Relaxed structures from a DFT study of an O vacancy holding one H in amorphous In-Ga oxide (In:Ga = 1:5)

They can include metastable forms and reference structures, such as a clean host or a free molecule. Learned potentials proposed many of the starting structures, and made any amorphous part.

A periodic cell (Ga60HIn12O107, charge +1), relaxed in r2SCAN:
180
Lattice="12.9771 0 0 0 12.9771 0 0 0 12.9771" pbc="T T T"
Ga 7.921 1.983 0.053
O 6.472 3.202 0.055
O 11.275 5.288 0.148
Ga 11.484 7.214 0.105
Ga 2.645 8.189 0.126
Ga 8.345 9.33 0.099
O 12.357 10 0.128
O 4.176 4.326 0.154
O 11.976 2.382 0.283
Ga 12.847 4.073 0.415
In 10.83 11.379 0.465
O 1.564 3.118 0.633
Ga 4.99 5.899 0.637
O 8.407 5.665 0.736
O 2.171 12.691 0.677
O 10.024 8.049 0.846
O 9.446 2.73 0.933
Ga 2.474 4.849 0.927
O 3.283 6.633 0.862
O 5.019 12.161 0.893
Ga 9.827 4.532 1.099
O 4.004 1.645 1.166
In 7.32 12.049 1.198
O 7.536 8.127 1.345
Ga 5.569 2.533 1.521
O 12.665 7.668 1.532
O 1.976 9.286 1.511
O 8.982 10.583 1.513
O 6.978 1.208 1.732
Ga 10.94 1.692 1.673
O 4.756 9.434 1.708
Ga 0.053 9.547 1.863
Ga 2.483 2.324 1.976
Ga 9.017 6.988 1.996
O 10.795 12.852 1.995
O 12.913 4.686 2.226
O 5.619 6.364 2.282
Ga 5.999 8.219 2.258
O 0.305 11.431 2.404
Ga 1.799 12.408 2.429
O 3.067 4.009 2.587
Ga 3.252 9.69 2.747
Ga 4.851 12.326 2.736
O 9.86 5.363 2.792
Ga 0.074 6.443 2.804
O 6.144 3.557 2.925
O 11.303 10.123 2.976
Ga 9.508 9.761 3.122
O 6.478 11.487 3.062
O 3.239 11.488 3.191
O 1.787 1.13 3.252
O 11.641 2.193 3.29
O 1.902 6.34 3.256
Ga 11.743 11.933 3.436
O 9.169 7.983 3.596
O 4.966 0.849 3.746
Ga 5.853 5.169 3.703
In 7.061 1.845 3.859
O 8.975 2.544 3.852
O 6.375 8.463 4.029
O 0.754 8.758 3.969
In 12.425 3.946 4.144
Ga 2.648 4.861 4.209
O 3.527 8.745 4.337
O 7.405 5.823 4.53
O 12.298 6.077 4.471
Ga 2.057 7.611 4.58
O 8.75 10.582 4.611
Ga 10.39 1.724 4.72
In 9.182 4.605 4.671
O 1.413 3.574 4.833
O 4.397 5.235 4.809
Ga 7.831 7.6 4.829
Ga 7.121 11.452 4.795
O 10.783 12.891 4.757
Ga 1.536 1.721 5.048
O 12.835 11.499 5.038
O 7.442 0.255 5.187
Ga 5.133 8.95 5.285
Ga 12.911 9.709 5.279
Ga 4.744 1.09 5.543
O 10.9 3.465 5.512
O 5.824 2.566 5.557
O 5.625 10.674 5.672
O 2.257 6.29 5.844
O 0.026 1.283 5.985
Ga 11.664 6.856 6.026
O 11.467 8.723 5.967
O 2.97 1.273 6.083
O 8.37 3.673 6.337
Ga 11.833 12.499 6.292
O 10.089 5.993 6.427
O 8.038 8.481 6.385
O 5.333 7.766 6.65
In 9.356 10.022 6.589
O 9.873 1.315 6.698
In 4.301 5.991 6.802
H 3.574 10.041 6.813
Ga 8.195 0.561 6.868
O 0.93 9.684 6.909
O 4.983 0.002 6.998
Ga 6.737 3.223 6.982
Ga 10.031 3.104 7.237
O 10.961 11.053 7.197
O 8.093 11.749 7.245
Ga 4.729 11.229 7.384
O 12.791 6.562 7.46
O 5.713 4.595 7.735
Ga 1.549 6.075 7.713
Ga 0.058 1.635 7.837
Ga 2.489 9.294 7.779
O 2.977 4.787 7.945
Ga 3.297 0.798 7.953
O 7.285 1.73 8.02
O 2.697 7.497 8.125
In 12.13 9.569 8.095
O 12.402 12.886 8.059
O 11.817 2.989 8.152
In 6.864 8.325 8.153
Ga 9.768 5.976 8.272
O 5.836 10.28 8.502
O 1.754 1.786 8.559
O 8.119 6.655 8.552
O 3.27 12.021 8.63
O 4.507 1.976 8.703
O 9.259 4.018 8.691
O 10.762 8.016 8.749
O 8.483 9.675 8.92
Ga 7.407 11.164 8.85
Ga 4.041 3.723 9.038
In 6.761 5.405 9.438
O 11.142 5.562 9.546
O 5.689 7.238 9.517
O 0.39 8.643 9.524
Ga 12.249 7.049 9.583
O 2.961 9.512 9.558
O 0.99 6.125 9.702
Ga 11.857 3.886 9.772
Ga 11.863 12.431 9.777
In 6.294 1.39 9.87
O 11.684 10.583 10.045
Ga 2.094 7.822 10.066
O 7.368 12.454 10.121
O 5.558 3.885 10.226
Ga 2.882 11.201 10.285
O 12.839 1.036 10.383
Ga 1.578 2.126 10.424
In 9.883 9.038 10.408
O 10.336 0.246 10.526
Ga 9.008 3.487 10.461
O 2.986 3.552 10.648
O 0.452 3.638 10.687
O 3.235 6.521 10.884
O 10.706 3.043 10.962
Ga 1.83 5.047 10.985
O 8.202 5.082 10.952
O 1.157 11.211 11.05
O 7.969 2.111 11.062
Ga 4.819 7.449 11.075
Ga 8.852 12.402 11.222
Ga 0.029 9.602 11.316
O 2.304 0.776 11.429
O 11.638 7.914 11.36
O 5.03 1.39 11.582
Ga 11.505 1.463 11.641
O 8.376 8.112 11.601
O 4.054 11.573 11.646
Ga 4.928 3.238 11.838
O 1.427 8.386 11.791
O 9.461 10.67 11.84
Ga 7.883 6.43 12.154
O 5.991 6.503 12.215
O 4.233 8.817 12.182
Ga 0.967 12.664 12.215
O 12.121 12.794 12.509
Ga 3.835 0.289 12.621
O 1.117 5.398 12.684
O 6.833 10.468 12.803
O 8.567 0.176 12.877
Ga 4.992 10.435 12.854

A periodic cell (Ga60HIn12O107, charge +1), relaxed in HSE06:
180
Lattice="12.9771 0 0 0 12.9771 0 0 0 12.9771" pbc="T T T"
Ga 7.926 1.98 0.055
O 6.475 3.183 0.071
O 4.183 4.331 0.132
Ga 11.479 7.217 0.117
Ga 2.643 8.19 0.129
Ga 8.344 9.327 0.112
O 12.354 10.011 0.123
O 11.271 5.293 0.172
O 11.963 2.401 0.275
Ga 12.842 4.082 0.434
In 10.835 11.386 0.457
O 1.552 3.114 0.645
Ga 4.978 5.904 0.634
O 8.415 5.671 0.721
O 2.164 12.709 0.673
O 9.445 2.728 0.934
Ga 2.48 4.828 0.899
O 3.27 6.622 0.854
O 10.023 8.048 0.863
O 5.021 12.162 0.892
Ga 9.819 4.532 1.104
O 4.009 1.649 1.157
In 7.317 12.042 1.197
O 7.535 8.129 1.359
Ga 5.579 2.509 1.534
O 12.66 7.675 1.547
O 1.975 9.271 1.527
O 8.984 10.587 1.509
O 6.982 1.195 1.746
Ga 10.948 1.689 1.664
O 4.755 9.424 1.716
Ga 0.05 9.553 1.848
Ga 2.487 2.318 1.968
Ga 9.012 6.985 1.998
O 10.809 12.851 1.985
O 12.915 4.703 2.235
O 5.614 6.36 2.277
Ga 5.999 8.214 2.267
O 0.315 11.423 2.413
Ga 1.802 12.407 2.419
O 3.069 4.006 2.565
Ga 4.854 12.322 2.732
O 9.826 5.356 2.796
Ga 0.084 6.456 2.822
Ga 3.255 9.685 2.753
O 6.141 3.54 2.933
O 11.3 10.127 2.957
Ga 9.51 9.757 3.113
O 6.478 11.485 3.054
O 1.798 1.127 3.246
O 3.242 11.486 3.172
O 11.625 2.215 3.276
O 1.907 6.339 3.277
Ga 11.746 11.922 3.432
O 9.159 7.987 3.594
O 4.971 0.838 3.747
Ga 5.863 5.163 3.691
In 7.063 1.83 3.865
O 8.96 2.542 3.871
O 6.366 8.445 4.039
O 0.763 8.736 4.014
In 12.426 3.951 4.139
Ga 2.656 4.849 4.184
O 3.534 8.75 4.345
O 7.407 5.821 4.526
O 12.295 6.069 4.474
Ga 2.078 7.606 4.598
O 8.747 10.576 4.604
Ga 10.39 1.728 4.71
In 9.177 4.596 4.673
O 10.804 12.903 4.746
O 1.415 3.572 4.806
O 4.402 5.21 4.792
Ga 7.832 7.599 4.831
Ga 7.116 11.44 4.784
Ga 1.547 1.724 5.04
O 12.82 11.479 5.035
O 7.436 0.236 5.188
Ga 5.135 8.938 5.3
Ga 12.919 9.697 5.307
Ga 4.745 1.091 5.539
O 10.901 3.463 5.498
O 5.846 2.547 5.56
O 5.63 10.661 5.674
O 2.293 6.298 5.862
O 0.049 1.271 5.976
Ga 11.674 6.847 6.037
O 11.478 8.71 5.981
O 2.981 1.297 6.079
O 8.378 3.687 6.346
Ga 11.834 12.487 6.283
O 10.101 5.983 6.432
O 8.041 8.488 6.383
In 9.35 10.03 6.577
O 9.856 1.317 6.677
O 5.332 7.744 6.657
In 4.322 5.957 6.773
H 3.564 10.043 6.809
Ga 8.192 0.552 6.864
O 0.916 9.726 6.945
Ga 6.75 3.217 6.982
O 4.961 12.97 6.985
Ga 10.038 3.095 7.223
O 10.96 11.038 7.18
O 8.11 11.746 7.26
Ga 4.729 11.224 7.385
O 12.807 6.559 7.458
O 5.732 4.589 7.728
Ga 1.567 6.099 7.718
Ga 0.059 1.632 7.818
Ga 2.472 9.319 7.805
Ga 3.306 0.799 7.948
O 7.28 1.718 8.016
O 3.002 4.813 7.958
O 12.361 12.904 8.048
O 11.817 2.981 8.135
O 2.674 7.53 8.148
In 12.118 9.574 8.11
In 6.873 8.319 8.151
Ga 9.752 5.94 8.263
O 8.111 6.636 8.529
O 5.844 10.277 8.487
O 1.749 1.765 8.551
O 3.278 12.026 8.636
O 4.511 1.976 8.708
O 9.278 4.003 8.688
O 10.771 8.041 8.773
O 8.472 9.662 8.94
Ga 7.411 11.154 8.853
Ga 4.034 3.719 9.048
In 6.743 5.418 9.432
O 11.141 5.566 9.526
O 5.72 7.26 9.544
O 0.379 8.655 9.543
Ga 12.24 7.058 9.594
O 2.952 9.53 9.575
Ga 11.845 3.885 9.749
O 0.983 6.141 9.707
Ga 11.847 12.444 9.768
In 6.3 1.381 9.868
O 11.689 10.604 10.044
Ga 2.085 7.832 10.074
O 7.375 12.452 10.114
O 5.541 3.911 10.229
Ga 2.882 11.216 10.293
O 12.839 1.022 10.387
Ga 1.575 2.128 10.407
In 9.883 9.04 10.42
O 10.334 0.25 10.543
Ga 9.003 3.493 10.458
O 0.443 3.634 10.643
O 2.963 3.557 10.628
O 10.702 3.044 10.947
O 8.186 5.089 10.934
O 3.23 6.538 10.884
Ga 1.813 5.043 10.966
O 7.954 2.129 11.061
Ga 4.813 7.456 11.081
O 1.165 11.22 11.064
Ga 8.85 12.399 11.225
Ga 0.035 9.615 11.314
O 2.299 0.791 11.43
O 11.63 7.912 11.373
O 5.031 1.397 11.568
Ga 11.511 1.474 11.635
O 8.393 8.114 11.619
O 4.055 11.582 11.652
Ga 4.961 3.238 11.842
O 1.426 8.397 11.8
O 9.467 10.678 11.842
Ga 7.876 6.432 12.146
O 5.987 6.518 12.226
O 4.232 8.822 12.194
Ga 0.962 12.68 12.208
O 12.122 12.814 12.524
Ga 3.833 0.297 12.613
O 1.116 5.373 12.67
O 6.832 10.465 12.814
O 8.537 0.175 12.869
Ga 4.993 10.439 12.856

A periodic cell (Ga60HIn12O107, net moment 1 μB), relaxed in r2SCAN:
180
Lattice="12.9771 0 0 0 12.9771 0 0 0 12.9771" pbc="T T T"
Ga 7.908 2.004 0.069
O 6.448 3.2 0.096
O 11.271 5.305 0.139
Ga 11.484 7.236 0.073
Ga 2.62 8.203 0.083
Ga 8.366 9.359 0.088
O 4.157 4.355 0.187
O 12.435 10.109 0.196
O 11.994 2.403 0.3
Ga 12.856 4.133 0.439
In 10.837 11.391 0.482
O 1.553 3.146 0.698
O 8.402 5.689 0.733
Ga 4.968 5.93 0.65
O 2.206 12.658 0.749
O 10.033 8.067 0.845
O 9.449 2.755 0.92
O 3.263 6.675 0.883
Ga 2.455 4.885 0.962
O 5.037 12.177 0.954
Ga 9.82 4.562 1.088
O 3.978 1.687 1.215
In 7.325 12.056 1.248
O 7.54 8.138 1.316
O 12.72 7.682 1.415
O 2.026 9.359 1.436
O 8.989 10.602 1.536
Ga 5.572 2.515 1.574
Ga 10.93 1.744 1.691
O 4.798 9.458 1.712
O 6.992 1.22 1.778
Ga 0.111 9.549 1.915
Ga 9.026 7.011 1.992
O 10.866 12.898 1.952
Ga 2.479 2.391 2.068
O 0.012 4.815 2.219
O 5.632 6.372 2.286
Ga 6.024 8.225 2.262
O 0.347 11.49 2.462
Ga 1.854 12.442 2.523
O 3.033 4.096 2.647
Ga 3.267 9.664 2.729
O 9.858 5.37 2.789
Ga 0.143 6.603 2.824
Ga 4.903 12.282 2.819
O 6.157 3.555 2.961
O 11.291 10.194 2.977
O 6.55 11.493 3.145
Ga 9.511 9.797 3.171
O 3.276 11.463 3.237
O 1.805 1.165 3.338
O 11.673 2.261 3.28
O 1.919 6.492 3.392
Ga 11.787 11.968 3.445
O 9.153 8.002 3.584
Ga 5.857 5.178 3.714
O 0.594 8.758 3.695
O 4.979 0.845 3.776
O 9.015 2.552 3.834
In 7.091 1.853 3.907
O 6.378 8.462 4.035
In 12.429 4.044 4.099
Ga 2.625 4.968 4.287
O 3.532 8.747 4.316
O 12.278 6.141 4.441
O 7.415 5.824 4.537
Ga 10.434 1.776 4.731
In 9.195 4.621 4.69
O 8.83 10.556 4.71
O 10.867 12.954 4.737
O 4.43 5.229 4.836
Ga 7.834 7.604 4.835
Ga 1.964 7.77 4.787
O 1.375 3.6 4.856
Ga 7.217 11.439 4.911
Ga 12.784 9.625 5.132
O 12.848 11.438 5.123
O 7.518 0.271 5.213
Ga 1.492 1.767 5.153
Ga 5.123 8.975 5.271
O 10.942 3.492 5.522
Ga 4.727 1.113 5.563
O 5.843 2.56 5.59
O 5.66 10.676 5.703
O 11.33 8.694 5.785
O 2.289 6.206 5.872
Ga 11.611 6.875 5.994
O 2.969 1.331 6.138
O 0.048 1.203 6.162
O 1.296 8.932 6.174
O 8.399 3.6 6.317
Ga 11.841 12.539 6.32
O 10.049 5.993 6.403
O 8.022 8.473 6.393
O 9.955 1.309 6.727
O 5.294 7.799 6.654
In 9.546 9.795 6.681
In 4.334 5.975 6.819
H 3.539 10.141 6.835
Ga 8.268 0.558 6.898
O 4.969 0.007 7.001
Ga 6.772 3.205 7.015
O 11.023 11.046 7.193
O 8.151 11.736 7.222
Ga 10.072 3.125 7.262
O 12.792 6.491 7.382
Ga 4.725 11.233 7.402
Ga 1.587 6.026 7.686
Ga 2.435 9.214 7.661
O 5.74 4.573 7.757
Ga 3.317 0.815 7.997
O 7.323 1.712 8.05
O 3.016 4.751 7.975
Ga 0.034 1.55 8.064
O 2.731 7.453 8.127
In 6.826 8.35 8.147
O 11.824 2.98 8.199
In 12.681 10.316 8.241
O 12.453 12.742 8.241
Ga 9.741 6.105 8.273
O 8.03 6.642 8.484
O 5.853 10.307 8.525
O 1.784 1.779 8.643
O 10.616 7.938 8.619
O 4.546 1.974 8.746
O 9.249 4.051 8.686
O 3.318 12.056 8.692
Ga 7.449 11.18 8.816
O 8.498 9.673 8.917
Ga 4.055 3.711 9.082
Ga 12.252 7.1 9.184
O 0.348 8.646 9.383
In 6.733 5.423 9.461
O 11.162 5.62 9.513
O 5.658 7.256 9.522
O 2.917 9.512 9.479
O 0.993 6.146 9.634
Ga 11.866 3.961 9.778
In 6.311 1.388 9.904
Ga 2.065 7.829 10.01
O 7.385 12.455 10.117
Ga 11.887 12.492 10.088
O 11.693 10.619 10.154
O 12.779 1.232 10.319
O 5.55 3.906 10.277
In 9.927 9.014 10.35
Ga 2.9 11.169 10.289
Ga 1.589 2.175 10.5
Ga 8.992 3.54 10.451
O 10.289 0.352 10.588
O 2.991 3.572 10.697
O 0.459 3.706 10.703
O 3.204 6.556 10.904
O 10.693 3.171 10.997
Ga 1.819 5.098 10.974
O 8.191 5.136 10.956
O 1.164 11.211 11.043
O 7.961 2.162 11.082
Ga 4.797 7.472 11.078
Ga 8.837 12.414 11.256
O 11.622 8.057 11.379
Ga 12.944 9.576 11.392
O 2.252 0.811 11.525
O 5.013 1.395 11.618
Ga 11.48 1.6 11.647
O 8.386 8.144 11.587
O 1.409 8.406 11.73
O 4.027 11.58 11.695
Ga 4.901 3.248 11.881
O 9.48 10.698 11.852
O 5.97 6.534 12.226
Ga 7.866 6.48 12.165
O 4.217 8.85 12.168
Ga 1.02 12.593 12.305
O 12.141 12.767 12.303
Ga 3.833 0.305 12.682
O 1.131 5.425 12.682
O 6.841 10.497 12.815
O 8.525 0.198 12.898
Ga 4.998 10.449 12.887

A periodic cell (Ga60HIn12O107, net moment 1 μB), relaxed in HSE06:
180
Lattice="12.9771 0 0 0 12.9771 0 0 0 12.9771" pbc="T T T"
Ga 7.919 1.992 0.076
O 6.463 3.19 0.091
Ga 11.496 7.25 0.097
Ga 2.646 8.214 0.119
Ga 8.37 9.35 0.109
O 4.17 4.351 0.167
O 11.27 5.317 0.166
O 12.417 10.075 0.189
O 11.972 2.456 0.293
Ga 12.849 4.149 0.482
In 10.866 11.399 0.496
Ga 4.975 5.921 0.649
O 1.545 3.158 0.718
O 8.42 5.692 0.729
O 2.198 12.684 0.712
O 9.445 2.751 0.933
Ga 2.466 4.879 0.943
O 3.273 6.66 0.878
O 10.036 8.069 0.862
O 5.038 12.185 0.912
Ga 9.824 4.555 1.1
O 3.999 1.687 1.2
In 7.325 12.049 1.219
O 7.549 8.143 1.348
O 12.71 7.682 1.456
O 2.032 9.348 1.475
O 8.985 10.608 1.526
Ga 5.585 2.517 1.565
Ga 10.957 1.724 1.669
O 4.798 9.45 1.706
O 6.993 1.211 1.772
Ga 0.112 9.546 1.915
Ga 2.509 2.4 2.044
Ga 9.032 7.01 1.999
O 10.821 12.893 1.996
O 0.001 4.842 2.253
O 5.636 6.371 2.281
Ga 6.02 8.226 2.269
O 0.341 11.48 2.478
Ga 1.839 12.447 2.471
O 3.054 4.108 2.627
Ga 3.288 9.688 2.74
O 9.839 5.37 2.797
Ga 4.879 12.33 2.761
Ga 0.138 6.625 2.879
O 6.156 3.551 2.956
O 11.275 10.196 2.982
Ga 9.501 9.797 3.144
O 6.505 11.508 3.091
O 3.272 11.493 3.196
O 1.831 1.171 3.292
O 11.645 2.292 3.263
O 1.922 6.502 3.415
Ga 11.773 11.96 3.453
O 9.157 8.011 3.593
Ga 5.867 5.178 3.705
O 0.585 8.742 3.723
O 4.985 0.856 3.767
In 7.082 1.84 3.888
O 8.982 2.557 3.879
O 6.37 8.456 4.045
In 12.437 4.047 4.115
Ga 2.642 4.98 4.267
O 3.545 8.761 4.318
O 7.425 5.83 4.526
O 12.274 6.145 4.494
Ga 10.436 1.772 4.706
In 9.188 4.607 4.675
O 8.754 10.573 4.653
O 10.873 12.958 4.749
O 1.4 3.626 4.818
O 4.441 5.226 4.829
Ga 7.832 7.609 4.83
Ga 1.994 7.775 4.805
Ga 7.134 11.449 4.842
Ga 1.55 1.793 5.08
O 12.822 11.43 5.128
O 7.469 0.255 5.202
Ga 12.838 9.627 5.168
Ga 5.122 8.959 5.293
O 10.931 3.49 5.503
Ga 4.748 1.116 5.557
O 5.874 2.554 5.586
O 5.642 10.667 5.696
O 2.315 6.221 5.896
O 11.393 8.735 5.917
O 0.073 1.282 6.022
O 2.995 1.364 6.111
Ga 11.641 6.889 6.064
O 1.357 8.95 6.185
Ga 11.826 12.497 6.322
O 8.409 3.695 6.36
O 10.086 5.987 6.445
O 8.04 8.458 6.402
In 9.397 9.951 6.613
O 9.884 1.32 6.688
O 5.315 7.775 6.667
In 4.343 5.957 6.809
H 3.531 10.129 6.845
Ga 8.219 0.546 6.884
Ga 6.781 3.221 7.007
O 4.946 12.973 6.987
Ga 10.068 3.093 7.227
O 10.87 11.131 7.234
O 8.08 11.739 7.247
Ga 4.701 11.225 7.409
O 12.811 6.534 7.459
O 5.784 4.605 7.747
Ga 1.599 6.048 7.716
Ga 2.421 9.205 7.709
Ga 0.069 1.65 7.862
Ga 3.319 0.819 7.97
O 7.304 1.718 8.039
O 3.035 4.762 7.982
O 12.368 12.923 8.09
O 11.829 3.017 8.155
O 2.739 7.455 8.175
In 6.856 8.338 8.159
In 12.235 9.807 8.15
Ga 9.693 5.871 8.255
O 5.835 10.293 8.515
O 1.766 1.786 8.588
O 8.11 6.654 8.569
O 4.54 1.975 8.742
O 9.278 3.987 8.702
O 10.842 8.207 8.7
O 3.297 12.068 8.68
Ga 7.412 11.164 8.852
O 8.461 9.664 8.955
Ga 4.033 3.702 9.098
Ga 12.273 7.091 9.353
In 6.731 5.432 9.468
O 11.124 5.629 9.499
O 0.423 8.638 9.491
O 2.92 9.533 9.49
O 5.71 7.269 9.551
O 0.995 6.119 9.674
Ga 11.848 3.946 9.763
Ga 11.86 12.486 9.826
In 6.31 1.376 9.896
Ga 2.099 7.827 10.061
O 11.712 10.652 10.127
O 7.397 12.459 10.124
O 5.53 3.928 10.269
Ga 2.879 11.19 10.286
O 12.828 1.085 10.385
Ga 1.566 2.135 10.447
In 9.921 9.054 10.405
Ga 9.003 3.505 10.484
O 10.338 0.291 10.587
O 0.446 3.661 10.649
O 2.966 3.55 10.681
O 3.232 6.538 10.905
O 10.71 3.093 10.96
Ga 1.811 5.056 10.975
O 8.19 5.103 10.951
O 7.951 2.146 11.081
Ga 4.814 7.46 11.092
O 1.183 11.21 11.096
Ga 8.863 12.405 11.252
O 11.641 8.015 11.38
Ga 0.018 9.6 11.363
O 2.275 0.81 11.49
O 5.023 1.401 11.597
O 8.41 8.132 11.614
Ga 11.53 1.524 11.661
O 4.048 11.581 11.664
O 1.439 8.403 11.778
Ga 4.929 3.244 11.876
O 9.488 10.694 11.868
O 5.99 6.526 12.236
Ga 7.885 6.462 12.157
O 4.237 8.839 12.179
Ga 0.985 12.643 12.268
O 12.145 12.849 12.535
Ga 3.827 0.3 12.643
O 1.128 5.398 12.673
O 6.846 10.485 12.814
O 8.521 0.192 12.885
Ga 5.005 10.453 12.862

A periodic cell (Ga60HIn12O107, charge -1), relaxed in r2SCAN:
180
Lattice="12.9771 0 0 0 12.9771 0 0 0 12.9771" pbc="T T T"
Ga 7.901 2.002 0.066
O 6.438 3.191 0.101
O 11.255 5.313 0.13
Ga 11.462 7.244 0.073
Ga 2.621 8.201 0.095
Ga 8.373 9.356 0.091
O 4.147 4.364 0.163
O 12.434 10.107 0.177
O 11.969 2.45 0.331
Ga 12.849 4.154 0.446
In 10.848 11.39 0.523
Ga 4.963 5.936 0.629
O 1.546 3.149 0.7
O 8.39 5.688 0.729
O 2.207 12.662 0.731
O 9.43 2.756 0.928
O 3.259 6.67 0.892
O 10.018 8.073 0.863
Ga 2.449 4.886 0.951
O 5.048 12.176 0.983
Ga 9.812 4.561 1.076
O 3.987 1.692 1.198
O 7.525 8.129 1.307
In 7.324 12.051 1.267
O 12.73 7.669 1.372
O 2.04 9.374 1.436
O 8.967 10.598 1.545
Ga 5.58 2.504 1.587
Ga 10.918 1.746 1.709
O 4.814 9.472 1.734
O 6.996 1.216 1.797
Ga 0.111 9.547 1.88
Ga 2.49 2.391 2.047
Ga 9.009 7.008 1.994
O 10.801 12.91 2.001
O 0.023 4.848 2.214
O 5.631 6.366 2.272
Ga 6.023 8.22 2.274
O 0.334 11.505 2.441
Ga 1.855 12.433 2.498
O 3.054 4.092 2.632
Ga 3.273 9.667 2.735
O 9.854 5.367 2.78
Ga 0.143 6.652 2.834
Ga 4.91 12.269 2.844
O 11.266 10.218 2.907
O 6.172 3.548 2.967
Ga 9.505 9.798 3.181
O 3.269 11.464 3.247
O 6.561 11.49 3.173
O 1.83 1.16 3.311
O 11.683 2.26 3.29
O 1.929 6.481 3.391
Ga 11.777 11.966 3.446
O 9.141 8.001 3.581
O 0.542 8.721 3.615
Ga 5.872 5.179 3.701
O 4.978 0.842 3.784
O 9.026 2.545 3.846
In 7.104 1.843 3.917
O 6.382 8.458 4.045
In 12.447 4.048 4.083
Ga 2.646 4.957 4.275
O 3.556 8.726 4.299
O 12.284 6.133 4.442
O 7.427 5.831 4.523
Ga 10.453 1.778 4.749
In 9.202 4.623 4.681
O 8.857 10.547 4.738
O 1.398 3.599 4.831
O 4.45 5.217 4.827
Ga 1.996 7.737 4.78
O 10.853 12.945 4.758
Ga 7.84 7.61 4.85
Ga 7.24 11.418 4.939
Ga 1.535 1.767 5.106
Ga 12.792 9.579 5.106
O 12.823 11.403 5.082
O 7.505 0.261 5.231
Ga 5.124 8.976 5.284
O 10.951 3.509 5.515
Ga 4.746 1.091 5.578
O 5.853 2.545 5.6
O 11.299 8.665 5.707
O 5.68 10.664 5.723
O 2.318 6.172 5.876
Ga 11.607 6.866 5.991
O 0.065 1.227 6.063
O 2.983 1.331 6.136
O 1.288 8.866 6.06
O 8.392 3.632 6.318
Ga 11.823 12.477 6.31
O 10.048 5.98 6.41
O 8.047 8.476 6.407
O 5.325 7.775 6.643
O 9.937 1.353 6.719
In 9.619 9.745 6.729
In 4.345 5.971 6.81
Ga 8.272 0.569 6.904
H 3.521 10.137 6.863
Ga 6.774 3.209 7.02
O 4.952 12.952 7.011
O 11.12 10.971 7.233
O 8.203 11.751 7.241
Ga 10.067 3.162 7.251
O 12.781 6.509 7.383
Ga 4.688 11.197 7.437
Ga 1.588 6.071 7.687
Ga 2.247 9.363 7.705
O 5.74 4.567 7.765
Ga 0.047 1.632 7.915
Ga 3.322 0.796 8.003
O 3.038 4.8 8.007
O 7.321 1.717 8.056
O 2.624 7.561 8.107
In 6.831 8.349 8.148
O 12.321 12.906 8.148
O 11.84 3.031 8.173
Ga 9.737 6.111 8.284
In 12.92 10.417 8.264
O 8.014 6.623 8.474
O 5.874 10.3 8.526
O 1.762 1.762 8.614
O 10.587 7.917 8.607
O 4.542 1.975 8.735
O 9.253 4.05 8.694
Ga 7.46 11.185 8.808
O 3.358 12.063 8.759
O 8.507 9.675 8.924
Ga 4.061 3.715 9.081
Ga 12.245 7.101 9.188
In 6.725 5.421 9.479
O 11.158 5.62 9.533
O 5.655 7.255 9.515
O 0.298 8.623 9.512
O 0.989 6.106 9.614
O 3.008 9.475 9.568
Ga 11.869 3.96 9.786
In 6.307 1.384 9.906
Ga 11.792 12.546 9.936
Ga 2.055 7.842 10.012
O 11.721 10.69 10.105
O 7.386 12.452 10.12
O 5.554 3.89 10.282
In 9.944 9.039 10.342
Ga 2.923 11.13 10.334
O 12.783 1.155 10.379
Ga 1.57 2.141 10.477
Ga 9.005 3.534 10.46
O 10.265 0.355 10.622
O 2.987 3.548 10.682
O 0.459 3.67 10.697
O 3.203 6.545 10.883
O 10.705 3.131 10.988
Ga 1.823 5.081 10.951
O 8.2 5.134 10.96
O 7.954 2.169 11.084
Ga 4.776 7.492 11.057
O 1.191 11.181 11.088
Ga 8.824 12.391 11.277
O 11.568 8.082 11.4
Ga 12.953 9.56 11.368
O 2.255 0.8 11.515
O 5.013 1.384 11.616
O 8.389 8.148 11.584
Ga 11.503 1.567 11.697
O 4.056 11.577 11.724
O 1.401 8.369 11.766
Ga 4.888 3.233 11.883
O 9.492 10.694 11.866
O 5.963 6.529 12.198
Ga 7.86 6.489 12.16
O 4.237 8.832 12.211
Ga 0.987 12.6 12.288
O 12.128 12.823 12.469
Ga 3.827 0.293 12.681
O 1.131 5.412 12.659
O 6.85 10.5 12.815
O 8.5 0.197 12.902
Ga 5.01 10.443 12.911
